Relaxed point defects in PdSe (P42/m)

Each is one defect in a periodic cell, named by the atoms that it adds and removes. Nearby atoms may have rearranged, and its site needn't be the most stable one. Unless it was free, the lattice is the bulk crystal's, which may come from another functional.

One Pd vacancy (Pd23Se24), relaxed in r2SCAN:
47
Lattice="-6.7894 6.7894 0 0 -6.7894 6.9598 6.7894 6.7894 6.9598" pbc="T T T"
Se -2.084 1.323 1.865
Se -4.696 5.442 1.854
Pd 1.802 3.63 3.447
Pd -3.359 -0.006 3.474
Pd -1.846 3.165 3.476
Pd -4.935 3.611 3.481
Pd -3.426 6.783 3.458
Se -2.09 1.304 5.09
Se -4.694 5.482 5.08
Se 2.089 5.485 5.087
Se -2.105 8.097 5.064
Pd -0.005 6.8 5.222
Se -1.302 -2.11 5.346
Pd 0.006 -0.006 5.262
Se 1.313 2.102 5.345
Se -5.473 2.086 5.357
Se -1.312 4.699 5.353
Se 1.302 8.893 5.371
Se -1.315 11.489 5.365
Pd 3.172 1.786 6.948
Pd 0.003 3.399 6.949
Pd 0 -3.431 6.971
Pd -3.16 -1.831 6.982
Pd -3.616 1.835 6.968
Pd -3.168 5.023 6.955
Pd 3.607 4.952 6.97
Pd 3.168 8.592 6.995
Pd -0.003 10.221 6.984
Se 1.337 -4.702 8.579
Se -1.308 -2.114 8.568
Se 1.305 2.092 8.553
Se -1.303 4.7 8.554
Se 5.443 4.708 8.588
Se 1.311 8.897 8.575
Pd -0.012 -0.001 8.685
Pd 0.011 6.793 8.709
Se 2.095 -1.295 8.831
Se -2.103 1.319 8.841
Se 4.695 1.306 8.828
Se 2.103 5.474 8.849
Pd 3.393 0.01 10.444
Pd -1.771 3.176 10.441
Pd 4.984 3.165 10.415
Pd 1.769 3.616 10.444
Se 2.107 5.472 12.045
Se 4.694 1.314 12.059
Pd 0.002 6.784 12.143

Rh in place of one Pd atom (Pd23RhSe24, charge +1), relaxed in r2SCAN:
48
Lattice="6.7894 -6.7894 0 6.7894 0 -6.9598 6.7894 6.7894 6.9598" pbc="T T T"
Pd 6.798 0.015 -5.245
Se 11.499 -5.466 -5.113
Se 8.885 -1.276 -5.101
Pd 10.213 -6.751 -3.479
Pd 11.794 -3.629 -3.482
Pd 8.567 -3.172 -3.501
Pd 15.327 -3.167 -3.48
Pd 10.173 0.013 -3.468
Se 8.892 -1.343 -1.886
Se 15.662 -1.3 -1.881
Se 4.686 1.337 -1.836
Se 11.473 1.296 -1.844
Pd 6.777 -0.013 -1.713
Pd 13.566 -0.009 -1.716
Se 8.095 -4.682 -1.605
Se 5.464 -2.106 -1.599
Se 12.289 -2.137 -1.597
Se 8.095 2.065 -1.619
Se 14.87 2.096 -1.604
Se 12.259 4.709 -1.602
Rh 9.99 -4.884 0.002
Pd 6.785 -3.402 -0.002
Pd 10.409 -1.92 0.002
Pd 3.618 -1.729 -0.004
Pd 16.73 1.742 -0.013
Pd 9.947 1.772 0.007
Pd 6.838 3.374 0.009
Pd 13.569 3.401 -0.002
Pd 10.416 5.054 0.001
Se 8.123 -4.676 1.596
Se 5.481 -2.08 1.596
Se 12.308 -2.127 1.608
Se 8.118 2.092 1.632
Se 14.893 2.098 1.592
Se 12.274 4.712 1.601
Pd 6.778 0.011 1.711
Pd 13.577 0.002 1.715
Se 8.876 -1.324 1.867
Se 15.691 -1.269 1.886
Se 4.659 1.344 1.876
Se 11.478 1.31 1.872
Pd 10.166 -0.005 3.461
Pd 5.008 3.166 3.498
Pd 11.795 3.175 3.484
Pd 8.584 3.632 3.477
Se 11.467 1.289 5.064
Se 8.895 5.512 5.074
Pd 13.579 0.012 5.212

Rh in place of one Pd atom (Pd23RhSe24, charge +3), relaxed in r2SCAN:
48
Lattice="6.7894 -6.7894 0 6.7894 0 -6.9598 6.7894 6.7894 6.9598" pbc="T T T"
Pd 6.82 0.039 -5.369
Se 11.525 -5.426 -5.098
Se 8.893 -1.286 -5.068
Pd 10.125 -6.742 -3.454
Pd 15.199 -3.172 -3.504
Pd 8.45 -3.143 -3.466
Pd 10.205 0.008 -3.491
Pd 11.903 -3.652 -3.425
Se 8.886 -1.298 -1.858
Se 15.661 -1.34 -1.882
Se 11.507 1.307 -1.881
Se 4.689 1.272 -1.817
Pd 13.588 -0.011 -1.681
Se 12.254 -2.087 -1.571
Pd 6.787 -0.076 -1.573
Se 8.037 2.061 -1.597
Se 14.89 2.092 -1.615
Se 12.283 4.727 -1.588
Se 8.083 -4.618 -1.543
Se 5.503 -2.216 -1.532
Pd 9.958 -4.901 0.026
Rh 6.159 -4.124 0.031
Pd 3.606 -1.834 -0.012
Pd 10.398 -1.786 0.021
Pd 9.95 1.755 -0.028
Pd 16.813 1.886 -0.013
Pd 6.77 3.378 0.009
Pd 13.636 3.431 -0.019
Pd 10.422 5.03 0
Se 8.083 -4.647 1.562
Se 5.488 -2.203 1.555
Se 12.293 -2.083 1.601
Pd 6.788 -0.059 1.594
Pd 13.576 0.016 1.65
Se 8.093 2.068 1.576
Se 14.915 2.101 1.598
Se 12.308 4.721 1.566
Se 8.865 -1.305 1.879
Se 15.661 -1.283 1.866
Se 4.716 1.321 1.884
Se 11.476 1.302 1.855
Pd 11.91 3.161 3.445
Pd 8.476 3.617 3.445
Pd 10.168 -0.019 3.479
Pd 5.117 3.187 3.502
Se 11.492 1.345 5.06
Se 8.864 5.478 5.066
Pd 13.601 0.074 5.378

Rh in place of one Pd atom (Pd23RhSe24, atomic moments summing to 1 μB), relaxed in r2SCAN:
48
Lattice="6.7894 -6.7894 0 6.7894 0 -6.9598 6.7894 6.7894 6.9598" pbc="T T T"
Rh 6.794 0.004 -5.189
Se 11.493 -5.474 -5.074
Se 8.889 -1.298 -5.089
Pd 11.811 -3.6 -3.485
Pd 8.557 -3.187 -3.497
Pd 15.342 -3.167 -3.497
Pd 10.193 -0.001 -3.491
Se 8.89 -1.317 -1.919
Se 15.675 -1.313 -1.885
Se 4.691 1.308 -1.905
Se 11.483 1.299 -1.884
Pd 6.794 0.001 -1.836
Pd 13.582 -0.001 -1.751
Se 8.096 -4.7 -1.587
Se 5.486 -2.094 -1.616
Se 12.26 -2.09 -1.605
Se 8.091 2.096 -1.622
Se 14.872 2.092 -1.597
Se 12.259 4.694 -1.578
Pd 9.964 -5.055 0.002
Pd 6.808 -3.38 -0.006
Pd 13.573 -3.4 -0.014
Pd 3.637 -1.731 -0.012
Pd 10.41 -1.733 -0.006
Pd 9.948 1.73 -0.007
Pd 16.741 1.736 -0.001
Pd 13.575 3.392 0.009
Pd 10.409 5.037 0.013
Se 8.106 -4.696 1.599
Se 5.499 -2.082 1.588
Se 12.28 -2.091 1.582
Se 8.101 2.101 1.591
Se 14.893 2.09 1.594
Se 12.283 4.701 1.615
Pd 6.793 0.012 1.749
Pd 13.572 0.002 1.712
Se 8.891 -1.284 1.879
Se 15.668 -1.294 1.88
Se 4.706 1.322 1.894
Se 11.481 1.311 1.887
Pd 10.191 -0.002 3.485
Pd 16.96 0.013 3.476
Pd 5.032 3.187 3.489
Pd 11.825 3.166 3.491
Pd 8.534 3.617 3.471
Se 11.482 1.293 5.096
Se 8.883 5.479 5.074
Pd 13.58 -0.004 5.268

Rh in place of one Pd atom (Pd23RhSe24, charge +2, atomic moments summing to 0.9 μB), loosely relaxed in r2SCAN:
48
Lattice="6.7894 -6.7894 0 6.7894 0 -6.9598 6.7894 6.7894 6.9598" pbc="T T T"
Pd 6.807 0.016 -5.322
Se 11.526 -5.454 -5.075
Se 8.902 -1.298 -5.075
Pd 10.128 -6.75 -3.455
Pd 15.236 -3.172 -3.496
Pd 8.497 -3.148 -3.462
Pd 10.204 0.007 -3.491
Pd 11.885 -3.648 -3.437
Se 8.89 -1.294 -1.862
Se 15.664 -1.327 -1.889
Se 11.497 1.309 -1.882
Se 4.683 1.279 -1.824
Pd 13.584 -0.005 -1.698
Se 5.477 -2.202 -1.569
Se 12.26 -2.088 -1.584
Pd 6.782 -0.071 -1.616
Se 8.048 2.064 -1.597
Se 14.883 2.099 -1.606
Se 12.276 4.728 -1.585
Se 8.093 -4.608 -1.535
Pd 9.955 -4.925 0.029
Rh 6.178 -4.11 -0.011
Pd 3.618 -1.826 -0.009
Pd 10.407 -1.78 0.014
Pd 9.944 1.761 -0.021
Pd 16.803 1.884 -0.005
Pd 6.776 3.382 0.005
Pd 13.61 3.424 -0.007
Pd 10.414 5.039 -0.002
Se 5.516 -2.221 1.533
Se 8.086 -4.676 1.587
Se 12.296 -2.082 1.599
Pd 6.797 -0.068 1.602
Se 8.092 2.072 1.586
Se 14.911 2.116 1.599
Se 12.287 4.712 1.575
Pd 13.581 0.02 1.67
Se 8.879 -1.311 1.878
Se 15.661 -1.282 1.871
Se 4.72 1.311 1.883
Se 11.479 1.304 1.851
Pd 11.84 3.166 3.439
Pd 10.186 -0.022 3.471
Pd 5.102 3.184 3.496
Pd 8.487 3.626 3.457
Se 11.481 1.359 5.075
Se 8.859 5.49 5.077
Pd 13.598 0.086 5.381

One Se vacancy (Pd24Se23, charge +2), relaxed in r2SCAN:
47
Lattice="6.7894 -6.7894 0 6.7894 0 -6.9598 6.7894 6.7894 6.9598" pbc="T T T"
Pd 6.712 -0.087 -5.466
Se 11.51 -5.504 -5.159
Se 8.813 -1.281 -5.162
Pd 10.066 0.126 -3.585
Pd 10.197 -6.788 -3.496
Pd 11.956 -3.707 -3.495
Pd 8.489 -3.142 -3.498
Pd 15.409 -3.225 -3.448
Se 8.897 -1.279 -1.956
Se 15.652 -1.336 -1.916
Se 4.697 1.253 -1.889
Se 11.452 1.297 -1.929
Pd 13.556 -0.035 -1.815
Se 12.264 -2.13 -1.628
Pd 6.797 -0.039 -1.646
Se 8.093 2.092 -1.555
Se 14.844 2.073 -1.62
Se 12.265 4.719 -1.598
Se 8.116 -4.623 -1.488
Se 5.555 -2.179 -1.465
Pd 10.038 -4.877 -0.052
Pd 3.635 -1.801 0.01
Pd 10.395 -1.778 -0.043
Pd 9.961 1.74 0.017
Pd 16.726 1.762 -0.025
Pd 6.784 3.399 0.014
Pd 13.561 3.38 -0.009
Pd 10.39 4.999 -0.005
Pd 6.938 -3.305 0.215
Se 12.265 -2.065 1.577
Se 8.109 2.102 1.611
Se 14.885 2.092 1.596
Se 12.243 4.637 1.592
Se 5.463 -2.051 1.679
Pd 13.566 0.015 1.735
Se 8.842 -1.399 1.829
Pd 6.787 0.019 1.757
Se 15.659 -1.299 1.878
Se 11.486 1.319 1.915
Se 4.704 1.39 1.857
Pd 10.188 -0.057 3.464
Pd 5.018 3.218 3.472
Pd 8.507 3.627 3.478
Pd 11.902 3.161 3.559
Se 11.48 1.258 5.09
Se 8.915 5.484 5.076
Pd 13.622 0.041 5.358

One Se vacancy (Pd24Se23), loosely relaxed in r2SCAN:
47
Lattice="6.7894 -6.7894 0 6.7894 0 -6.9598 6.7894 6.7894 6.9598" pbc="T T T"
Pd 6.785 0.007 -5.45
Se 11.545 -5.467 -5.143
Se 8.869 -1.251 -5.128
Pd 15.106 -3.177 -3.562
Pd 11.999 -3.694 -3.465
Pd 8.464 -3.132 -3.472
Pd 3.431 0.002 -3.504
Pd 10.127 0.059 -3.504
Se 15.652 -1.371 -1.948
Se 8.863 -1.282 -1.886
Se 4.686 1.256 -1.86
Se 11.471 1.302 -1.888
Pd 13.573 -0.027 -1.725
Se 12.238 -2.113 -1.593
Pd 6.76 -0.047 -1.622
Se 8.035 2.089 -1.632
Se 14.879 2.078 -1.605
Se 12.3 4.712 -1.593
Se 8.105 -4.665 -1.499
Se 5.574 -2.233 -1.456
Pd 9.938 -4.989 0
Pd 13.558 -3.379 0.005
Pd 3.656 -1.829 0.022
Pd 10.365 -1.825 -0.002
Pd 9.942 1.803 -0.02
Pd 16.764 1.781 -0.012
Pd 13.606 3.402 0.005
Pd 10.409 4.992 -0.028
Pd 6.912 -3.493 0.227
Se 12.263 -2.073 1.601
Se 8.091 2.122 1.589
Se 14.911 2.102 1.615
Se 12.289 4.703 1.584
Se 5.498 -2.071 1.678
Pd 6.765 0.043 1.688
Pd 13.567 0.018 1.698
Se 8.817 -1.324 1.838
Se 15.668 -1.29 1.858
Se 11.471 1.337 1.872
Se 4.667 1.372 1.894
Pd 10.175 -0.035 3.439
Pd 5.091 3.193 3.502
Pd 11.9 3.182 3.516
Pd 8.51 3.629 3.469
Se 11.488 1.271 5.061
Se 8.939 5.471 5.073
Pd 13.629 0.035 5.305

One Se vacancy (Pd24Se23, charge +1, atomic moments summing to 0.8 μB), loosely relaxed in r2SCAN:
47
Lattice="6.7894 -6.7894 0 6.7894 0 -6.9598 6.7894 6.7894 6.9598" pbc="T T T"
Pd 6.751 -0.047 -5.461
Se 11.537 -5.486 -5.149
Se 8.841 -1.273 -5.139
Pd 12.017 -3.704 -3.476
Pd 15.139 -3.182 -3.517
Pd 8.476 -3.141 -3.481
Pd 3.422 0.001 -3.499
Pd 10.096 0.087 -3.537
Se 15.655 -1.355 -1.936
Se 8.876 -1.284 -1.914
Se 4.695 1.253 -1.872
Se 11.467 1.299 -1.904
Pd 13.569 -0.031 -1.73
Se 12.244 -2.115 -1.604
Pd 6.775 -0.044 -1.615
Se 8.049 2.095 -1.6
Se 14.87 2.075 -1.609
Se 12.29 4.714 -1.593
Se 8.109 -4.647 -1.494
Se 5.56 -2.205 -1.46
Pd 9.992 -4.917 -0.025
Pd 13.559 -3.38 0.012
Pd 3.642 -1.839 0.023
Pd 10.368 -1.818 -0.015
Pd 9.947 1.785 -0.007
Pd 16.755 1.772 -0.019
Pd 13.593 3.391 0
Pd 10.399 4.978 -0.022
Pd 6.907 -3.415 0.211
Se 12.259 -2.068 1.595
Se 8.097 2.12 1.595
Se 14.908 2.094 1.605
Se 12.268 4.667 1.586
Se 5.489 -2.062 1.678
Pd 6.776 0.039 1.694
Pd 13.566 0.019 1.709
Se 8.822 -1.339 1.845
Se 15.664 -1.294 1.864
Se 11.476 1.335 1.888
Se 4.683 1.382 1.88
Pd 10.185 -0.04 3.45
Pd 5.086 3.2 3.493
Pd 11.915 3.172 3.537
Pd 8.499 3.63 3.472
Se 11.494 1.264 5.073
Se 8.934 5.474 5.075
Pd 13.634 0.034 5.337

One Se vacancy (Pd24Se23, charge +2), relaxed in HSE06:
47
Lattice="6.7894 -6.7894 0 6.7894 0 -6.9598 6.7894 6.7894 6.9598" pbc="T T T"
Pd 6.692 -0.122 -5.337
Se 11.483 -5.52 -5.134
Se 8.814 -1.307 -5.139
Pd 10.08 0.1 -3.57
Pd 11.923 -3.686 -3.509
Pd 8.518 -3.149 -3.496
Pd 15.369 -3.164 -3.405
Se 8.9 -1.285 -1.956
Se 15.664 -1.295 -1.907
Se 4.698 1.272 -1.911
Se 11.454 1.293 -1.935
Pd 13.546 -0.03 -1.795
Pd 6.808 -0.019 -1.682
Se 12.262 -2.129 -1.615
Se 14.845 2.069 -1.611
Se 12.278 4.715 -1.593
Se 8.122 -4.639 -1.504
Se 5.542 -2.146 -1.488
Se 8.105 2.108 -1.536
Pd 10.048 -4.949 -0.055
Pd 3.631 -1.762 0.001
Pd 10.404 -1.764 -0.035
Pd 9.961 1.741 0.021
Pd 16.709 1.725 -0.023
Pd 6.779 3.397 0.014
Pd 13.571 3.378 -0.015
Pd 10.406 5.025 -0.011
Pd 6.893 -3.293 0.164
Se 12.266 -2.073 1.57
Se 5.467 -2.043 1.633
Se 8.106 2.106 1.597
Se 14.877 2.088 1.578
Se 12.239 4.619 1.575
Pd 6.798 0.019 1.737
Pd 13.571 0.005 1.732
Se 8.855 -1.362 1.854
Se 15.665 -1.305 1.887
Se 11.496 1.316 1.924
Se 4.722 1.364 1.876
Pd 10.196 -0.031 3.474
Pd 5.064 3.196 3.467
Pd 8.504 3.626 3.478
Pd 10.187 6.784 3.469
Pd 11.898 3.141 3.558
Se 11.485 1.262 5.086
Se 8.903 5.482 5.06
Pd 13.612 0.029 5.305

One Se vacancy (Pd24Se23, charge +1, atomic moments summing to 0.8 μB), relaxed in HSE06:
47
Lattice="6.7894 -6.7894 0 6.7894 0 -6.9598 6.7894 6.7894 6.9598" pbc="T T T"
Pd 6.745 -0.085 -5.288
Se 11.513 -5.506 -5.117
Se 8.858 -1.301 -5.108
Pd 11.941 -3.69 -3.491
Pd 8.513 -3.152 -3.479
Pd 15.266 -3.148 -3.471
Pd 3.413 -0.002 -3.498
Pd 10.11 0.069 -3.526
Se 8.887 -1.29 -1.919
Se 15.663 -1.313 -1.929
Se 4.693 1.273 -1.897
Se 11.457 1.295 -1.907
Pd 13.554 -0.023 -1.762
Pd 6.787 -0.025 -1.707
Se 12.245 -2.122 -1.598
Se 8.073 2.103 -1.58
Se 14.867 2.073 -1.599
Se 12.291 4.711 -1.594
Se 8.1 -4.663 -1.513
Se 5.542 -2.167 -1.506
Pd 9.978 -5.003 -0.022
Pd 13.556 -3.391 0.01
Pd 3.653 -1.753 0.005
Pd 10.392 -1.765 -0.008
Pd 16.737 1.727 -0.014
Pd 9.941 1.754 0.005
Pd 13.594 3.392 -0.007
Pd 10.418 5.034 -0.021
Pd 6.846 -3.402 0.132
Se 5.488 -2.062 1.639
Se 12.267 -2.079 1.587
Se 8.091 2.114 1.596
Se 14.898 2.09 1.589
Se 12.263 4.655 1.567
Pd 13.574 0.006 1.729
Pd 6.782 0.034 1.753
Se 8.85 -1.31 1.875
Se 15.67 -1.302 1.88
Se 11.484 1.322 1.898
Se 4.689 1.357 1.897
Pd 10.194 -0.016 3.463
Pd 5.066 3.183 3.487
Pd 11.871 3.158 3.524
Pd 8.513 3.631 3.478
Se 11.491 1.275 5.07
Se 8.92 5.483 5.057
Pd 13.613 0.027 5.269

One Se vacancy (Pd24Se23), relaxed in HSE06:
47
Lattice="6.7894 -6.7894 0 6.7894 0 -6.9598 6.7894 6.7894 6.9598" pbc="T T T"
Pd 6.789 0.007 -5.296
Se 11.516 -5.476 -5.107
Se 8.89 -1.264 -5.101
Pd 11.907 -3.681 -3.473
Pd 15.222 -3.16 -3.537
Pd 8.507 -3.137 -3.474
Pd 3.418 0 -3.5
Pd 10.15 0.042 -3.494
Se 8.874 -1.285 -1.898
Se 15.657 -1.344 -1.946
Se 4.676 1.267 -1.873
Se 11.469 1.301 -1.891
Pd 6.771 -0.035 -1.696
Pd 13.567 -0.024 -1.739
Se 12.244 -2.117 -1.593
Se 8.056 2.09 -1.622
Se 14.875 2.081 -1.597
Se 12.297 4.712 -1.596
Se 8.094 -4.676 -1.514
Se 5.567 -2.205 -1.494
Pd 9.898 -5.074 0.007
Pd 13.559 -3.392 -0.003
Pd 3.675 -1.76 0.007
Pd 10.391 -1.772 -0.003
Pd 16.745 1.746 -0.01
Pd 9.932 1.756 -0.011
Pd 13.601 3.408 -0.003
Pd 10.43 5.038 -0.025
Pd 6.871 -3.479 0.165
Se 5.497 -2.08 1.645
Se 12.274 -2.08 1.585
Se 8.085 2.114 1.586
Se 14.902 2.105 1.595
Se 12.29 4.707 1.574
Pd 13.576 0.01 1.732
Pd 6.77 0.036 1.756
Se 8.846 -1.307 1.856
Se 15.677 -1.296 1.87
Se 11.471 1.324 1.881
Se 4.669 1.352 1.905
Pd 10.178 -0.023 3.447
Pd 5.068 3.177 3.493
Pd 11.86 3.165 3.505
Pd 8.526 3.633 3.471
Se 11.483 1.279 5.056
Se 8.928 5.48 5.057
Pd 13.611 0.031 5.249

As in place of one Se atom (AsPd24Se23, charge +1), relaxed in r2SCAN:
48
Lattice="6.7894 -6.7894 0 6.7894 0 -6.9598 6.7894 6.7894 6.9598" pbc="T T T"
Pd 6.825 0.022 -5.22
Se 11.509 -5.477 -5.058
As 14.897 -4.752 -5.131
Se 8.938 -1.282 -5.145
Pd 8.544 -3.128 -3.564
Pd 11.83 -3.635 -3.452
Pd 3.411 -0.021 -3.463
Pd 10.16 0.057 -3.524
Pd 15.346 -3.174 -3.427
Se 8.877 -1.275 -1.926
Se 15.653 -1.256 -1.855
Se 11.446 1.338 -1.893
Se 8.121 -4.741 -1.799
Se 4.642 1.285 -1.822
Pd 13.548 0.028 -1.729
Se 5.575 -2.198 -1.559
Se 12.227 -2.07 -1.599
Pd 6.769 -0.035 -1.649
Se 8.033 2.092 -1.553
Se 14.885 2.087 -1.605
Se 12.261 4.704 -1.584
Pd 9.739 -4.854 -0.017
Pd 7.086 -3.54 -0.019
Pd 13.523 -3.378 0.015
Pd 3.721 -1.87 -0.002
Pd 10.362 -1.735 -0.003
Pd 16.778 1.74 -0.009
Pd 9.916 1.755 -0.001
Pd 13.579 3.388 -0.015
Pd 10.404 5.065 0.013
Se 5.614 -2.201 1.572
Se 12.244 -2.049 1.598
Se 8.059 2.097 1.595
Se 14.917 2.098 1.559
Se 12.283 4.692 1.592
Pd 6.752 -0.012 1.694
Pd 13.577 0.02 1.731
Se 4.613 1.391 1.83
Se 8.857 -1.274 1.91
Se 15.671 -1.296 1.887
Se 11.474 1.315 1.872
Pd 10.173 0.026 3.485
Pd 4.993 3.219 3.484
Pd 11.855 3.151 3.478
Pd 8.549 3.597 3.464
Se 11.521 1.282 5.075
Se 8.946 5.416 5.082
Pd 13.622 -0.026 5.193

As in place of one Se atom (AsPd24Se23, atomic moments summing to 0.8 μB), relaxed in r2SCAN:
48
Lattice="6.7894 -6.7894 0 6.7894 0 -6.9598 6.7894 6.7894 6.9598" pbc="T T T"
Pd 6.828 0.033 -5.226
Se 11.513 -5.461 -5.062
Se 8.925 -1.282 -5.114
Pd 11.85 -3.611 -3.461
Pd 15.329 -3.19 -3.458
Pd 8.528 -3.144 -3.524
Pd 3.414 -0.003 -3.476
Pd 10.179 0.026 -3.493
Se 8.879 -1.296 -1.905
Se 15.656 -1.279 -1.86
Se 4.679 1.299 -1.857
Se 11.462 1.32 -1.873
Se 8.127 -4.734 -1.707
Pd 6.776 -0.013 -1.706
Pd 13.565 0.023 -1.714
Se 5.533 -2.146 -1.587
Se 12.251 -2.078 -1.587
Se 8.057 2.09 -1.57
Se 14.886 2.096 -1.595
Se 12.261 4.705 -1.581
Pd 9.868 -4.902 0.025
Pd 6.969 -3.486 -0.004
Pd 13.553 -3.383 0.016
Pd 3.688 -1.797 -0.005
Pd 10.387 -1.747 0.004
Pd 9.934 1.757 0.006
Pd 16.768 1.76 0
Pd 13.576 3.392 -0.005
Pd 10.405 5.07 0.013
Se 5.574 -2.148 1.574
Se 12.262 -2.07 1.609
Se 8.082 2.099 1.602
Se 14.903 2.101 1.582
Se 12.281 4.698 1.597
As 8.119 -4.73 1.734
Pd 6.77 -0.001 1.71
Pd 13.576 0.014 1.731
Se 8.862 -1.291 1.901
Se 15.675 -1.289 1.888
Se 11.475 1.307 1.884
Se 4.652 1.361 1.872
Pd 10.17 0.012 3.49
Pd 5.014 3.201 3.502
Pd 11.843 3.161 3.476
Pd 8.552 3.61 3.471
Se 11.5 1.295 5.079
Se 8.92 5.455 5.076
Pd 13.6 -0.014 5.215
